Relaxed crystal structures

PoTe (R3), relaxed in r2SCAN+rVV10:
{"group": "R3", "cell": {"a": 12.434, "c": 4.925}, "sites": [["Po", "9b", 0.1857, 0.2209, 0.143], ["Te", "9b", 0.8146, 0.7754, 0.8322]]}

TlIrTe2 (P-3m1), relaxed in r2SCAN+rVV10:
{"group": "P-3m1", "cell": {"a": 4.052, "c": 7.664}, "sites": [["Ir", "1a", 0, 0, 0], ["Tl", "1b", 0, 0, 0.5], ["Te", "2d", "1/3", "2/3", 0.1706]]}

KPt2ScTe6 (P-31m), relaxed in r2SCAN+rVV10:
{"group": "P-31m", "cell": {"a": 6.866, "c": 8.175}, "sites": [["Sc", "1a", 0, 0, 0], ["K", "1b", 0, 0, 0.5], ["Pt", "2c", "1/3", "2/3", 0], ["Te", "6k", 0.3616, 0, 0.1907]]}

CsPt2ScTe6 (P-31m), relaxed in r2SCAN+rVV10:
{"group": "P-31m", "cell": {"a": 6.871, "c": 9.021}, "sites": [["Sc", "1a", 0, 0, 0], ["Cs", "1b", 0, 0, 0.5], ["Pt", "2c", "1/3", "2/3", 0], ["Te", "6k", 0.3608, 0, 0.1723]]}

Po3O4Te2 (R-3m), relaxed in r2SCAN+rVV10:
{"group": "R-3m", "cell": {"a": 3.95, "c": 40.475}, "sites": [["Po", "3a", 0, 0, 0], ["Po", "6c", 0, 0, 0.41], ["Te", "6c", 0, 0, 0.2077], ["O", "6c", 0, 0, 0.0578], ["O", "6c", 0, 0, 0.3513]]}
